Relaxed crystal structures

Cd5ZnO6 (C2/m), relaxed in HSE06:
{"group": "C2/m", "cell": {"a": 5.68, "b": 9.861, "c": 5.673, "beta": 109.41}, "sites": [["Cd", "2a", 0, 0, 0], ["Cd", "4g", 0, 0.3344, 0], ["Cd", "4h", 0, 0.1668, 0.5], ["Zn", "2d", 0, 0.5, 0.5], ["O", "4i", 0.2665, 0, 0.7311], ["O", "8j", 0.2419, 0.3407, 0.7454]]}

CaCdO2 (R-3m), relaxed in HSE06:
{"group": "R-3m", "cell": {"a": 3.379, "c": 16.174}, "sites": [["Cd", "3a", 0, 0, 0], ["Ca", "3b", 0, 0, 0.5], ["O", "6c", 0, 0, 0.2494]]}

CaCdO2 (P4/mmm), relaxed in HSE06:
{"group": "P4/mmm", "cell": {"a": 3.358, "c": 4.736}, "sites": [["Cd", "1a", 0, 0, 0], ["Ca", "1d", 0.5, 0.5, 0.5], ["O", "1c", 0.5, 0.5, 0], ["O", "1b", 0, 0, 0.5]]}

CaCdO2 (Fd-3m), relaxed in HSE06:
{"group": "Fd-3m", "origin": 2, "cell": {"a": 9.486}, "sites": [["Cd", "16c", 0, 0, 0], ["Ca", "16d", 0.5, 0.5, 0.5], ["O", "32e", 0.2507, 0.2507, 0.2507]]}

SrCdO2 (R-3m), relaxed in HSE06:
{"group": "R-3m", "cell": {"a": 3.828, "c": 19.151}, "sites": [["Cd", "3a", 0, 0, 0], ["Sr", "3b", 0, 0, 0.5], ["O", "6c", 0, 0, 0.1018]]}

CdBeO2 (Pna21), relaxed in HSE06:
{"group": "Pna2_1", "cell": {"a": 5.244, "b": 6.387, "c": 5.012}, "sites": [["Cd", "4a", 0.4061, 0.1216, 0.49], ["Be", "4a", 0.063, 0.1252, -0.0034], ["O", "4a", 0.0277, 0.0771, 0.3185], ["O", "4a", 0.375, 0.1701, 0.927]]}

BaCd2BeO4 (I-42m), relaxed in HSE06:
{"group": "I-42m", "cell": {"a": 5.521, "c": 7.205}, "sites": [["Be", "2a", 0, 0, 0], ["Ba", "2b", 0, 0, 0.5], ["Cd", "4d", 0, 0.5, 0.25], ["O", "8i", 0.1796, 0.1796, 0.1284]]}

CaCdO2 (I41/amd), relaxed in HSE06:
{"group": "I4_1/amd", "origin": 1, "cell": {"a": 4.76, "c": 9.431}, "sites": [["Cd", "4a", 0, 0, 0], ["Ca", "4b", 0, 0, 0.5], ["O", "8e", 0, 0, 0.2492]]}

CaCdO2 (Pnma), relaxed in HSE06:
{"group": "Pnma", "cell": {"a": 5.847, "b": 3.294, "c": 11.397}, "sites": [["Ca", "4c", 0.0969, 0.25, 0.1423], ["Cd", "4c", 0.3966, 0.25, 0.8946], ["O", "4c", 0.1265, 0.25, 0.7563], ["O", "4c", 0.2596, 0.25, 0.5016]]}
